Relaxed structures from a DFT study of a free-standing (101) film of 6 cation layers cut from tetragonal (P42/nmc) HfO2; indexed on a 3.6 × 3.6 × 5.2 Å cell, bare, doped with 2 Sm for Hf and 1 O vacancy per 45 Å² cell

They can include metastable forms, forms that only their symmetry keeps from distorting, and reference structures, such as a clean host or a free molecule. Many lattices were held, and may come from another functional. Learned potentials proposed many of the starting structures, and made any amorphous part.

A film (22 Hf, 47 O and 2 Sm atoms), relaxed in r2SCAN+rVV10:
71
Lattice="7.1306 0 0 3.5653 6.2695 0 0 0 30.8" pbc="T T F"
O 7.668 5.948 7.009
O 7.144 0.282 7.104
O 5.144 3.463 7.227
O 8.92 3.439 7.637
Hf 5.234 1.089 7.886
Hf 6.907 4.351 7.967
Hf 3.56 4.598 8.016
Hf 1.466 1.421 8.218
O 5.354 5.675 8.678
O 3.508 1.618 8.806
O 6.826 2.297 8.776
O 9.376 5.865 9.16
O 4.025 3.964 9.907
O 7.152 4.53 9.986
O 1.479 1.419 10.288
Hf 5.236 5.495 10.837
O 5.314 1.55 10.944
Hf 3.343 2.3 10.916
Hf 7.014 2.647 11.022
Hf 8.694 5.71 11.118
O 8.911 3.685 11.593
O 3.267 0.271 11.667
O 3.539 5.871 11.794
O 5.806 3.956 12.083
O 7.606 1.98 12.879
O 3.585 2.538 12.952
O 8.636 5.72 13.262
Hf 8.826 3.524 13.777
Hf 6.915 0.331 13.905
O 5.339 5.855 13.912
Hf 3.485 0.662 13.994
Hf 5.139 3.738 14.073
O 5.363 1.726 14.572
O 3.292 4.56 14.621
O 7.119 3.912 14.733
O 2.256 1.985 15.045
O 4.07 0.021 15.854
O 7.152 0.561 15.926
O 5.088 3.747 16.223
Hf 5.277 1.549 16.776
O 8.911 3.896 16.841
Hf 6.931 4.629 16.832
Hf 1.607 1.789 17.022
Hf 3.493 4.95 16.964
O 5.39 6.029 17.486
O 6.886 2.6 17.578
O 3.563 1.954 17.709
O 5.869 0.012 18.04
O 4.049 4.336 18.836
O 7.182 4.868 18.865
O 1.544 1.798 19.192
Hf 5.305 5.894 19.634
O 5.373 1.916 19.763
Hf 3.411 2.628 19.885
Hf 7.068 3.03 19.87
Hf 8.806 6.059 20.052
O 3.35 0.558 20.54
O 8.979 3.986 20.473
O 0.15 0.147 20.738
O 5.753 4.409 20.946
O 7.135 2.575 21.848
O 3.719 2.728 21.934
O 8.863 6.012 22.119
Hf 7.051 0.716 22.809
Hf 5.443 3.688 22.837
Sm 8.95 3.798 22.827
Sm 3.6 0.694 23.178
O 3.957 5.02 23.396
O 1.583 1.532 23.621
O 6.945 4.723 23.663
O 5.552 1.81 23.791

A film (22 Hf, 47 O and 2 Sm atoms), relaxed in r2SCAN+rVV10:
71
Lattice="7.1306 0 0 3.5653 6.2695 0 0 0 30.5" pbc="T T F"
O 3.579 0.298 7.01
O 7.167 0.299 7.012
O 5.373 3.715 7.198
O 8.939 3.731 7.188
Hf 3.588 4.67 7.827
Hf 7.159 4.67 7.828
Hf 1.807 1.434 7.922
Hf 5.373 1.466 7.93
O 3.584 2.349 8.507
O 7.162 2.351 8.504
O 5.374 5.833 8.736
O 8.937 5.842 8.723
O 3.589 4.472 9.893
O 7.158 4.473 9.894
O 1.807 1.672 10.138
O 5.375 1.69 10.122
Hf 3.587 2.583 10.726
Hf 7.16 2.584 10.726
Hf 5.374 5.688 10.791
Hf 8.939 5.674 10.768
O 3.603 0.293 11.363
O 7.144 0.289 11.369
O 5.372 3.789 11.608
O 8.94 3.794 11.608
O 3.579 2.398 12.809
O 7.17 2.398 12.805
O 5.376 5.929 13.071
O 8.937 5.882 13.101
Hf 3.602 0.52 13.666
Hf 7.146 0.519 13.665
Hf 5.373 3.622 13.674
Hf 8.939 3.662 13.698
O 3.621 4.504 14.281
O 7.126 4.497 14.292
O 1.805 1.748 14.527
O 5.379 1.76 14.519
O 3.671 0.341 15.736
O 7.08 0.34 15.743
O 5.368 3.801 16.029
O 8.944 3.962 15.952
Hf 1.805 1.55 16.54
Hf 5.375 1.596 16.618
Hf 3.613 4.717 16.613
Hf 7.134 4.714 16.614
O 3.515 2.487 17.142
O 7.23 2.5 17.127
O 5.382 5.936 17.325
O 8.932 5.968 17.578
O 1.79 1.644 18.831
O 5.382 2.132 18.777
O 6.964 4.544 18.782
O 3.781 4.556 18.768
Hf 3.532 2.579 19.446
Hf 7.211 2.586 19.476
Hf 5.365 5.898 19.466
Hf 8.931 5.654 19.616
O 3.649 0.506 20.001
O 7.072 0.511 20.046
O 8.958 3.694 20.271
O 4.027 2.76 21.359
O 6.845 2.834 21.431
O 5.367 5.468 21.473
O 8.898 5.752 21.675
Sm 3.597 0.623 22.528
Sm 7.116 0.575 22.529
Hf 8.832 3.803 22.471
Hf 5.338 3.647 22.688
O 1.787 1.878 23.054
O 3.49 4.505 23.315
O 7.172 4.555 23.383
O 5.367 1.785 23.49

A film (22 Hf, 47 O and 2 Sm atoms), relaxed in r2SCAN+rVV10:
71
Lattice="7.1306 0 0 3.5653 6.2695 0 0 0 31.6" pbc="T T F"
O 8.388 4.907 7.004
O 5.244 4.164 7.415
O 6.662 1.104 7.455
O 3.356 0.888 7.811
Hf 2.998 5.262 7.908
Hf 4.952 2.309 8.133
O 2.969 3.248 8.288
Hf 6.891 5.145 8.296
Hf 1.481 1.761 8.379
O 7.157 3.105 8.981
O 4.765 6.12 9.027
O 8.84 5.733 9.358
O 4.881 2.467 10.099
O 1.866 1.886 10.45
O 6.657 5.063 10.532
Hf 6.847 2.949 11.03
O 3.565 4.805 11.169
Hf 5.058 6.206 11.186
O 6.717 0.976 11.404
Hf 8.798 5.781 11.363
Hf 3.428 2.85 11.558
O 3.738 0.773 12.06
O 8.477 3.816 12.062
O 5.398 3.343 12.439
O 1.484 0.133 13.211
O 3.182 2.718 13.633
O 9.133 5.854 13.602
Hf 3.447 0.6 14.118
O 7.297 2.484 14.261
Hf 8.774 3.931 14.338
Hf 5.393 3.464 14.453
O 6.873 4.909 14.513
Hf 7.175 0.514 14.633
O 5.035 1.537 15.17
O 3.866 4.682 15.159
O 2.007 1.004 15.544
O 8.773 4.074 16.335
O 6.894 0.371 16.71
O 5.707 3.557 16.703
O 3.897 0.169 17.338
Hf 3.59 4.552 17.258
Hf 5.385 1.617 17.383
Hf 1.996 1.133 17.545
O 3.477 2.587 17.71
Hf 7.315 4.481 17.761
O 7.584 2.364 18.185
O 5.188 5.5 18.294
O 9.267 4.947 18.679
O 5.433 1.651 19.399
O 2.224 1.25 19.81
O 7.003 4.282 19.801
Hf 7.355 2.2 20.286
O 4.015 4.11 20.402
Hf 5.522 5.537 20.582
Hf 3.934 2.136 20.687
Hf 9.225 5.111 20.722
O 7.221 0.256 20.923
O 4.004 0.055 21.233
O 8.813 3.168 21.459
O 5.998 2.576 21.739
O 5.473 5.242 22.629
O 3.75 2.287 22.691
O 9.343 5.234 22.833
Sm 3.836 0.077 23.545
Hf 5.518 3.19 23.594
Hf 2.155 3.263 23.597
Sm 3.828 6.26 23.993
O 7.37 3.893 24.163
O 1.97 1.385 24.344
O 5.637 1.36 24.427
O 3.832 4.028 24.596

A film (22 Hf, 47 O and 2 Sm atoms), relaxed in r2SCAN+rVV10:
71
Lattice="7.1306 0 0 3.5653 6.2695 0 0 0 30.5" pbc="T T F"
O 3.515 0.284 7.012
O 7.079 0.288 6.991
O 5.316 3.704 7.185
O 8.862 3.714 7.179
Hf 3.521 4.66 7.823
Hf 7.089 4.653 7.813
Hf 1.749 1.431 7.914
Hf 5.313 1.441 7.918
O 7.097 2.323 8.518
O 3.521 2.355 8.473
O 5.282 5.823 8.719
O 8.884 5.821 8.72
O 3.528 4.455 9.901
O 7.076 4.464 9.871
O 1.764 1.656 10.123
O 5.289 1.673 10.11
Hf 3.523 2.57 10.711
Hf 7.095 2.564 10.718
Hf 5.309 5.666 10.775
Hf 8.872 5.661 10.767
O 7.08 0.308 11.312
O 3.535 0.251 11.396
O 5.334 3.764 11.604
O 8.836 3.776 11.592
O 3.493 2.393 12.772
O 7.116 2.379 12.834
O 5.272 5.897 13.058
O 8.909 5.861 13.087
Hf 7.086 0.507 13.649
Hf 3.533 0.496 13.663
Hf 5.307 3.616 13.671
Hf 8.87 3.621 13.684
O 7.068 4.533 14.208
O 3.543 4.429 14.355
O 1.816 1.718 14.546
O 5.234 1.74 14.501
O 7.046 0.367 15.661
O 3.598 0.298 15.786
O 5.387 3.789 16.019
O 8.793 3.868 15.958
Hf 1.742 1.568 16.576
Hf 5.299 1.576 16.584
Hf 3.524 4.689 16.583
Hf 7.076 4.714 16.608
O 3.496 2.525 17.023
O 7.115 2.377 17.305
O 5.195 5.935 17.363
O 9.079 5.946 17.462
O 7.199 4.713 18.693
O 3.435 4.462 18.814
O 5.065 1.63 18.931
O 1.965 1.732 19.119
Hf 8.875 5.749 19.481
Sm 5.331 5.795 19.628
Sm 7.079 2.606 19.672
Hf 3.566 2.681 19.822
O 5.277 3.734 20.584
O 6.823 0.336 20.662
O 3.828 0.237 20.757
O 8.885 3.981 20.774
O 3.596 2.536 21.973
O 6.953 2.556 22.147
O 5.281 5.771 22.099
Hf 5.286 3.818 22.535
Hf 3.468 0.519 22.716
Hf 7.127 0.553 22.696
Hf 8.839 3.543 22.733
O 3.334 4.722 23.307
O 7.247 4.755 23.325
O 5.293 0.885 23.45
O 1.748 1.579 23.509

A film (22 Hf, 47 O and 2 Sm atoms), relaxed in r2SCAN+rVV10:
71
Lattice="7.1306 0 0 3.5653 6.2695 0 0 0 30.4" pbc="T T F"
O 3.566 0.335 7.011
O 7.123 0.342 6.976
O 5.359 3.758 7.17
O 8.896 3.757 7.17
Hf 3.563 4.711 7.815
Hf 7.127 4.7 7.8
Hf 1.78 1.487 7.908
Hf 5.345 1.481 7.907
O 3.562 2.416 8.454
O 7.129 2.37 8.516
O 5.315 5.87 8.706
O 8.939 5.866 8.71
O 3.567 4.505 9.9
O 7.123 4.521 9.855
O 1.807 1.707 10.103
O 5.319 1.709 10.101
Hf 3.563 2.619 10.694
Hf 7.128 2.615 10.705
Hf 5.347 5.706 10.761
Hf 8.91 5.706 10.762
O 7.126 0.366 11.296
O 3.564 0.297 11.394
O 5.39 3.809 11.584
O 8.864 3.812 11.58
O 7.131 2.429 12.831
O 3.559 2.456 12.754
O 5.302 5.911 13.049
O 8.954 5.907 13.055
Hf 3.562 0.546 13.633
Hf 7.128 0.553 13.625
Hf 5.346 3.65 13.672
Hf 8.909 3.65 13.672
O 7.125 4.584 14.206
O 3.565 4.474 14.361
O 1.864 1.752 14.49
O 5.262 1.753 14.487
O 7.128 0.42 15.646
O 3.567 0.364 15.766
O 5.417 3.817 15.96
O 8.839 3.825 15.954
Hf 1.788 1.567 16.567
Hf 5.334 1.572 16.568
Hf 3.562 4.739 16.551
Hf 7.127 4.752 16.553
O 3.558 2.551 17.128
O 7.129 2.401 17.27
O 5.222 5.924 17.35
O 9.042 5.931 17.357
O 7.133 4.594 18.631
O 1.847 1.792 18.832
O 5.275 1.811 18.839
O 3.569 4.502 18.896
Hf 7.13 2.662 19.397
Hf 3.549 2.608 19.567
Sm 5.353 5.757 19.647
Sm 8.913 5.766 19.644
O 3.565 0.676 20.462
O 7.135 0.837 20.667
O 5.721 3.589 20.673
O 8.586 3.578 20.652
O 3.58 2.779 21.768
O 5.483 5.821 22.129
O 8.789 5.82 22.119
Hf 3.572 0.838 22.428
Hf 5.331 3.78 22.639
Hf 8.951 3.78 22.63
Hf 7.136 0.482 22.663
O 1.653 1.756 23.22
O 5.493 1.752 23.229
O 7.143 4.059 23.398
O 3.569 4.766 23.424

A film (22 Hf, 47 O and 2 Sm atoms), relaxed in r2SCAN+rVV10:
71
Lattice="7.1306 0 0 3.5653 6.2695 0 0 0 30.8" pbc="T T F"
O 4.06 5.971 6.988
O 3.54 0.299 7.082
O 8.672 3.487 7.203
O 5.315 3.461 7.615
Hf 1.63 1.109 7.865
Hf 3.303 4.372 7.945
Hf 7.087 4.618 7.995
Hf 4.994 1.441 8.196
O 8.88 5.696 8.66
O 7.034 1.645 8.781
O 3.223 2.317 8.752
O 5.767 5.883 9.137
O 7.553 3.986 9.888
O 3.544 4.548 9.965
O 5.006 1.438 10.266
Hf 8.763 5.513 10.821
O 1.709 1.571 10.92
Hf 6.87 2.324 10.896
Hf 3.41 2.664 10.998
Hf 5.086 5.728 11.095
O 6.795 0.295 11.636
O 5.305 3.704 11.57
O 7.058 5.892 11.769
O 9.34 3.972 12.068
O 4.003 1.998 12.858
O 7.115 2.569 12.933
O 5.026 5.737 13.243
Hf 5.217 3.54 13.76
O 8.855 5.869 13.832
Hf 3.314 0.34 13.87
Hf 6.987 0.684 13.956
Hf 8.681 3.776 14.064
O 1.77 1.741 14.538
O 6.814 4.572 14.616
O 3.525 3.924 14.748
O 5.773 2.009 15.031
O 0.358 0.044 15.801
O 3.633 0.539 15.895
O 8.639 3.827 16.223
Hf 1.658 1.588 16.672
O 5.335 3.869 16.889
Hf 3.383 4.62 16.887
Hf 5.168 1.759 17.036
Hf 7.023 4.998 16.951
O 3.299 2.547 17.496
O 8.995 6 17.606
O 7.135 2.061 17.684
O 5.597 6.257 17.788
O 7.303 4.685 18.98
O 3.473 4.64 19.051
O 5.018 1.665 19.253
Hf 8.906 5.82 19.783
O 1.971 1.777 19.906
Sm 7.08 2.631 19.998
Sm 5.417 5.86 19.982
Hf 3.552 2.86 20.133
O 5.297 3.796 20.898
O 6.845 0.369 20.975
O 3.923 0.145 21.127
O 9.012 4.112 21.086
O 3.661 2.57 22.278
O 7.008 2.617 22.428
O 5.329 5.811 22.438
Hf 5.331 3.856 22.862
Hf 3.528 0.558 23.039
Hf 7.177 0.61 23
Hf 8.898 3.596 23.036
O 3.385 4.763 23.626
O 7.307 4.791 23.66
O 5.353 0.959 23.772
O 1.793 1.637 23.812

A film (22 Hf, 47 O and 2 Sm atoms), relaxed in r2SCAN+rVV10:
71
Lattice="7.1306 0 0 3.5653 6.2695 0 0 0 30.7" pbc="T T F"
O 8.921 4.164 6.981
O 3.66 0.657 7.282
O 7.052 0.656 7.282
O 5.355 3.633 7.301
Hf 5.356 1.677 7.911
Hf 3.475 4.743 8.01
Hf 7.237 4.744 8.01
Hf 1.791 1.458 8.087
O 5.356 5.791 8.601
O 3.269 2.783 8.739
O 7.441 2.782 8.737
O 8.92 5.745 8.91
O 5.356 1.874 9.911
O 3.717 4.733 10.198
O 6.994 4.731 10.198
O 1.789 1.436 10.259
Hf 5.356 5.734 10.85
Hf 3.589 2.63 10.869
Hf 7.121 2.63 10.869
Hf 8.921 5.692 10.943
O 8.921 3.702 11.449
O 3.824 0.625 11.621
O 6.885 0.625 11.622
O 5.355 3.524 11.767
O 5.355 5.896 12.856
O 3.388 2.608 13.096
O 7.321 2.609 13.096
O 8.919 5.596 13.223
Hf 3.56 0.51 13.777
Hf 7.149 0.51 13.777
Hf 5.355 3.6 13.812
Hf 8.92 3.639 13.813
O 5.355 1.6 14.358
O 3.792 4.752 14.525
O 6.917 4.752 14.526
O 1.789 1.328 14.619
O 8.919 3.525 15.885
O 3.681 0.658 16.024
O 7.027 0.656 16.024
O 5.354 3.39 16.294
Hf 1.789 1.539 16.672
Hf 5.355 1.466 16.829
Sm 3.566 4.663 16.858
Sm 7.142 4.663 16.858
O 8.919 5.825 17.69
O 3.218 2.414 17.939
O 7.487 2.414 17.938
O 5.354 6.026 17.86
O 5.353 1.633 19.136
O 3.462 4.696 19.357
O 7.244 4.696 19.357
Hf 8.918 5.911 19.718
Hf 3.642 2.671 19.921
Hf 7.063 2.671 19.921
Hf 5.352 5.651 19.889
O 3.345 0.659 20.485
O 7.359 0.658 20.485
O 5.353 3.698 20.587
O 1.787 3.111 20.72
O 8.917 5.7 21.747
O 3.839 2.497 22.138
O 6.867 2.497 22.138
O 5.352 5.674 22.075
Hf 3.663 0.471 22.703
Hf 7.039 0.47 22.703
Hf 8.917 3.49 22.755
Hf 5.352 3.796 22.761
O 1.788 1.54 23.423
O 3.464 4.625 23.465
O 7.241 4.625 23.466
O 5.352 0.997 23.719

A film (22 Hf, 47 O and 2 Sm atoms), relaxed in r2SCAN+rVV10:
71
Lattice="7.1306 0 0 3.5653 6.2695 0 0 0 30.6" pbc="T T F"
O 3.587 0.304 7.004
O 7.096 0.305 7.002
O 5.344 3.698 7.186
O 8.908 3.735 7.158
Hf 3.557 4.665 7.815
Hf 7.129 4.664 7.815
Hf 1.779 1.442 7.906
Hf 5.344 1.446 7.913
O 3.535 2.363 8.492
O 7.152 2.361 8.495
O 5.34 5.834 8.682
O 8.909 5.81 8.727
O 3.606 4.477 9.89
O 7.079 4.478 9.888
O 1.781 1.623 10.127
O 5.342 1.689 10.07
Hf 3.556 2.568 10.703
Hf 7.132 2.567 10.704
Hf 5.344 5.667 10.757
Hf 8.91 5.658 10.77
O 3.599 0.305 11.36
O 7.089 0.309 11.356
O 8.905 3.764 11.541
O 5.346 3.727 11.589
O 3.503 2.413 12.804
O 7.183 2.41 12.809
O 5.342 5.874 12.946
O 8.912 5.795 13.102
Hf 3.546 0.483 13.63
Hf 7.143 0.485 13.637
Hf 5.346 3.601 13.624
Hf 8.911 3.593 13.681
O 3.64 4.542 14.286
O 7.052 4.541 14.281
O 1.781 1.581 14.438
O 5.336 1.682 14.416
O 3.596 0.539 15.786
O 7.088 0.554 15.792
O 8.914 3.565 15.857
O 5.351 3.456 16.223
Hf 5.327 1.47 16.517
Hf 1.782 1.559 16.533
Sm 3.55 4.663 16.753
Sm 7.149 4.655 16.761
O 8.912 5.94 17.53
O 5.349 6.045 17.741
O 3.3 2.314 17.754
O 7.435 2.328 17.777
O 5.355 1.628 19.143
O 3.426 4.65 19.167
O 7.273 4.655 19.176
Hf 8.918 5.909 19.575
Hf 5.351 5.657 19.744
Hf 3.655 2.647 19.783
Hf 7.051 2.649 19.789
O 3.33 0.619 20.337
O 7.368 0.614 20.343
O 5.349 3.73 20.454
O 1.789 3.066 20.587
O 8.914 5.69 21.603
O 3.865 2.454 21.977
O 6.843 2.457 21.979
O 5.354 5.673 21.969
Hf 3.668 0.448 22.564
Hf 7.034 0.447 22.564
Hf 8.916 3.463 22.614
Hf 5.352 3.781 22.616
O 1.787 1.537 23.293
O 3.458 4.583 23.311
O 7.246 4.581 23.315
O 5.353 0.952 23.598

A film (22 Hf, 47 O and 2 Sm atoms), relaxed in r2SCAN+rVV10:
71
Lattice="7.1306 0 0 3.5653 6.2695 0 0 0 30.7" pbc="T T F"
O 3.178 0.311 6.992
O 7.096 0.463 7.274
O 5.26 3.757 7.328
O 8.925 3.894 7.255
Hf 3.507 4.743 7.902
Hf 7.117 4.818 7.983
Hf 1.81 1.427 8.051
Hf 5.479 1.703 8.115
O 7.184 2.638 8.62
O 3.57 2.332 8.709
O 8.661 6.039 8.784
O 5.367 5.847 8.943
O 3.341 4.587 9.881
O 7.166 4.621 10.168
O 1.697 1.71 10.272
O 5.481 1.742 10.258
Hf 3.555 2.688 10.838
Hf 7.17 2.73 10.879
Hf 8.908 5.782 10.859
Hf 5.403 5.825 10.982
O 3.582 0.556 11.482
O 7.132 0.252 11.626
O 5.174 3.87 11.617
O 9.046 3.834 11.696
O 7.208 2.637 12.957
O 3.456 2.504 13.078
O 8.649 5.744 13.229
O 5.556 5.893 13.36
Hf 8.889 3.672 13.762
Sm 7.086 0.514 13.949
Hf 3.591 0.688 13.934
Sm 5.365 3.699 13.944
O 5.271 1.614 14.78
O 1.803 1.869 14.973
O 3.291 4.518 14.97
O 7.43 4.284 15.1
O 3.587 0.432 16.206
O 6.976 0.504 16.429
O 5.291 3.569 16.487
Hf 5.228 1.546 16.833
Hf 1.721 1.443 16.948
Hf 3.608 4.71 17.019
Hf 7.012 4.666 17.021
O 3.221 2.684 17.594
O 5.324 5.764 17.614
O 7.446 2.737 17.666
O 8.854 5.334 17.745
O 5.303 1.574 18.899
O 3.734 4.588 19.205
O 1.746 1.413 19.292
O 6.877 4.596 19.256
Hf 3.525 2.528 19.867
Hf 7.087 2.532 19.852
Hf 5.3 5.731 19.872
Hf 8.862 5.658 19.85
O 8.882 3.673 20.456
O 3.693 0.472 20.572
O 6.919 0.458 20.566
O 5.299 3.255 20.792
O 5.308 5.65 21.871
O 3.248 2.409 22.009
O 7.364 2.41 22.001
O 8.865 5.598 22.08
Hf 3.448 0.429 22.726
Hf 7.16 0.431 22.723
Hf 8.869 3.683 22.658
Hf 5.305 3.498 22.801
O 5.308 1.501 23.417
O 3.607 4.521 23.466
O 7.002 4.516 23.47
O 1.737 1.058 23.708

A film (22 Hf, 47 O and 2 Sm atoms), relaxed in r2SCAN+rVV10:
71
Lattice="7.1306 0 0 3.5653 6.2695 0 0 0 31" pbc="T T F"
O 6.892 1.328 7.018
O 8.887 3.717 7.114
O 3.44 0.389 7.252
O 5.355 3.69 7.586
Hf 1.525 1.593 7.941
Hf 5.123 1.465 7.958
Hf 7.214 4.669 8.006
Hf 3.475 4.404 8.2
O 9.049 5.73 8.638
O 3.346 2.45 8.76
O 4.663 6.073 8.811
O 7.605 2.898 9.141
O 6.936 5.354 9.926
O 5.367 1.59 9.986
O 3.474 4.409 10.294
O 1.954 1.453 10.794
Hf 8.868 5.65 10.794
Hf 5.137 5.661 10.922
Hf 3.732 2.365 11.026
Hf 7.17 2.426 11.1
O 6.944 0.407 11.591
O 5.474 3.634 11.557
O 8.462 3.947 11.77
O 4.315 0.533 12.103
O 5.419 5.988 13.018
O 3.373 2.522 13.087
O 7.148 2.434 13.201
O 3.084 4.952 13.642
Hf 8.825 3.56 13.921
Sm 5.242 3.746 13.891
Hf 7.215 0.542 14.004
Hf 3.491 0.594 14.033
O 7.264 4.815 14.433
O 5.393 1.275 14.772
O 1.788 1.623 14.822
O 4.078 6.064 15.872
O 9.21 3.894 16.004
O 3.525 0.479 16.191
O 5.073 3.577 16.245
Sm 7.164 4.55 16.863
Hf 1.721 1.261 16.962
Hf 5.144 1.593 16.987
O 7.1 2.179 17.008
Hf 3.546 4.596 17.194
O 3.321 2.424 17.758
O 9.14 5.981 17.914
O 5.317 5.725 18.012
O 7.565 4.133 19.041
O 5.36 2.171 19.144
O 1.509 1.624 19.357
O 3.576 4.466 19.362
Hf 3.383 2.414 19.884
Hf 8.804 5.452 19.959
O 3.545 0.301 20.051
Hf 5.153 5.837 20.07
Hf 7.008 2.604 20.19
O 6.841 0.415 20.686
O 9.009 3.592 21.044
O 5.753 4.132 21.09
O 4.076 2.218 21.834
O 1.734 0.24 22.18
O 8.621 5.816 22.206
O 7.15 2.444 22.334
Hf 6.823 0.417 22.771
Hf 5.342 3.504 22.991
Hf 8.711 3.767 23.038
Hf 3.465 0.733 23.112
O 3.586 4.682 23.374
O 6.931 4.67 23.757
O 5.381 1.543 23.901
O 2.355 2.169 23.982
